Relaxed structures from a DFT study of the reaction CN* → C* + N* on Ir(111) precovered with 3.9 C per nm²

They can include metastable forms and reference structures, such as a clean host or a free molecule. Learned potentials proposed many of the starting structures, and made any amorphous part.

A slab (C4Ir96), relaxed in rev-vdW-DF2 with the first 64 atoms held:
100
Lattice="10.9144 0 0 -5.4572 9.4522 0 0 0 27.5" pbc="T T F"
Ir 1.364 0.788 6
Ir 4.093 0.788 6
Ir 6.822 0.788 6
Ir 9.55 0.788 6
Ir 0 3.151 6
Ir 2.729 3.151 6
Ir 5.457 3.151 6
Ir 8.186 3.151 6
Ir -1.364 5.514 6
Ir 1.364 5.514 6
Ir 4.093 5.514 6
Ir 6.822 5.514 6
Ir -2.729 7.877 6
Ir 0 7.877 6
Ir 2.729 7.877 6
Ir 5.457 7.877 6
Ir 0 0 8.228
Ir 2.729 0 8.228
Ir 5.457 0 8.228
Ir 8.186 0 8.228
Ir -1.364 2.363 8.228
Ir 1.364 2.363 8.228
Ir 4.093 2.363 8.228
Ir 6.822 2.363 8.228
Ir -2.729 4.726 8.228
Ir 0 4.726 8.228
Ir 2.729 4.726 8.228
Ir 5.457 4.726 8.228
Ir -4.093 7.089 8.228
Ir -1.364 7.089 8.228
Ir 1.364 7.089 8.228
Ir 4.093 7.089 8.228
Ir 0 1.575 10.456
Ir 2.729 1.575 10.456
Ir 5.457 1.575 10.456
Ir 8.186 1.575 10.456
Ir -1.364 3.938 10.456
Ir 1.364 3.938 10.456
Ir 4.093 3.938 10.456
Ir 6.822 3.938 10.456
Ir -2.729 6.301 10.456
Ir 0 6.301 10.456
Ir 2.729 6.301 10.456
Ir 5.457 6.301 10.456
Ir -4.093 8.665 10.456
Ir -1.364 8.665 10.456
Ir 1.364 8.665 10.456
Ir 4.093 8.665 10.456
Ir 1.364 0.788 12.684
Ir 4.093 0.788 12.684
Ir 6.822 0.788 12.684
Ir 9.55 0.788 12.684
Ir 0 3.151 12.684
Ir 2.729 3.151 12.684
Ir 5.457 3.151 12.684
Ir 8.186 3.151 12.684
Ir -1.364 5.514 12.684
Ir 1.364 5.514 12.684
Ir 4.093 5.514 12.684
Ir 6.822 5.514 12.684
Ir -2.729 7.877 12.684
Ir 0 7.877 12.684
Ir 2.729 7.877 12.684
Ir 5.457 7.877 12.684
Ir 6.835 2.346 14.921
Ir 1.367 2.357 14.876
Ir 4.102 2.355 14.895
Ir 9.547 2.359 14.908
Ir -2.731 4.73 14.881
Ir -0.009 4.729 14.887
Ir 2.742 4.728 14.889
Ir 5.486 4.733 14.916
Ir -4.084 7.08 14.874
Ir -1.362 7.077 14.933
Ir 1.369 7.109 14.916
Ir 4.098 7.097 14.899
Ir -2.713 9.432 14.915
Ir 2.72 9.447 14.87
Ir 5.455 9.441 14.914
Ir 0.01 9.45 14.876
Ir 0.069 1.606 17.082
Ir 2.698 1.613 17.072
Ir 8.227 1.611 17.14
Ir 1.388 3.934 17.083
Ir 4.088 3.941 17.102
Ir 2.724 6.242 17.081
Ir 0.054 6.263 17.068
Ir -1.401 8.643 17.135
Ir 4.142 8.638 17.129
Ir 5.411 1.647 17.161
Ir -1.257 3.89 17.158
Ir 6.776 3.879 17.165
Ir 5.378 6.276 17.16
Ir -4.088 8.746 17.164
Ir -2.694 6.298 17.253
Ir 1.369 8.6 17.255
C 8.31 0.047 18.247
C 5.344 0.056 18.246
C 8.221 4.562 18.24
C 6.718 7.155 18.238
